Relaxed crystal structures

Zr2NbC3 (P-3m1), relaxed in r2SCAN:
{"group": "P-3m1", "cell": {"a": 3.272, "c": 8.026}, "sites": [["Nb", "1a", 0, 0, 0], ["Zr", "2d", "1/3", "2/3", 0.67], ["C", "2d", "1/3", "2/3", 0.1569], ["C", "1b", 0, 0, 0.5]]}

Zr2B2C (R-3m), relaxed in r2SCAN:
{"group": "R-3m", "cell": {"a": 3.239, "c": 18.855}, "sites": [["Zr", "6c", 0, 0, 0.4041], ["B", "6c", 0, 0, 0.1688], ["C", "3a", 0, 0, 0]]}

Zr2B2C (R-3m), relaxed in PBE:
{"group": "R-3m", "cell": {"a": 3.24, "c": 18.817}, "sites": [["Zr", "6c", 0, 0, 0.4042], ["B", "6c", 0, 0, 0.1685], ["C", "3a", 0, 0, 0]]}

Zr3B4C (R-3m), relaxed in r2SCAN:
{"group": "R-3m", "cell": {"a": 3.213, "c": 29.518}, "sites": [["Zr", "6c", 0, 0, 0.3786], ["Zr", "3b", 0, 0, 0.5], ["B", "6c", 0, 0, 0.1078], ["B", "6c", 0, 0, 0.227], ["C", "3a", 0, 0, 0]]}

HfZr4C5 (I4/m), relaxed in r2SCAN:
{"group": "I4/m", "cell": {"a": 7.426, "c": 4.699}, "sites": [["Hf", "2a", 0, 0, 0], ["Zr", "8h", 0.2002, 0.4002, 0], ["C", "2b", 0, 0, 0.5], ["C", "8h", 0.7019, 0.9007, 0]]}

Zr2B2C (P63/mmc), relaxed in r2SCAN:
{"group": "P6_3/mmc", "cell": {"a": 3.237, "c": 12.586}, "sites": [["Zr", "4f", "1/3", "2/3", 0.1056], ["B", "2b", 0, 0, 0.25], ["B", "2d", "1/3", "2/3", 0.75], ["C", "2a", 0, 0, 0]]}

ScZr2C3 (P-3m1), relaxed in r2SCAN:
{"group": "P-3m1", "cell": {"a": 3.328, "c": 8.135}, "sites": [["Sc", "1a", 0, 0, 0], ["Zr", "2d", "1/3", "2/3", 0.6702], ["C", "2d", "1/3", "2/3", 0.171], ["C", "1b", 0, 0, 0.5]]}

Zr3B4C (R-3m), relaxed in r2SCAN:
{"group": "R-3m", "cell": {"a": 3.216, "c": 58.915}, "sites": [["Zr", "3a", 0, 0, 0], ["Zr", "6c", 0, 0, 0.3792], ["Zr", "6c", 0, 0, 0.4403], ["Zr", "3b", 0, 0, 0.5], ["B", "6c", 0, 0, 0.0767], ["B", "6c", 0, 0, 0.2559], ["B", "6c", 0, 0, 0.1367], ["B", "6c", 0, 0, 0.1964], ["C", "6c", 0, 0, 0.3097]]}

Zr3B4C (P63/mmc), relaxed in r2SCAN:
{"group": "P6_3/mmc", "cell": {"a": 3.213, "c": 19.68}, "sites": [["Zr", "4f", "1/3", "2/3", 0.0678], ["Zr", "2c", "1/3", "2/3", 0.25], ["B", "4e", 0, 0, 0.1614], ["B", "4f", "1/3", "2/3", 0.6598], ["C", "2a", 0, 0, 0]]}
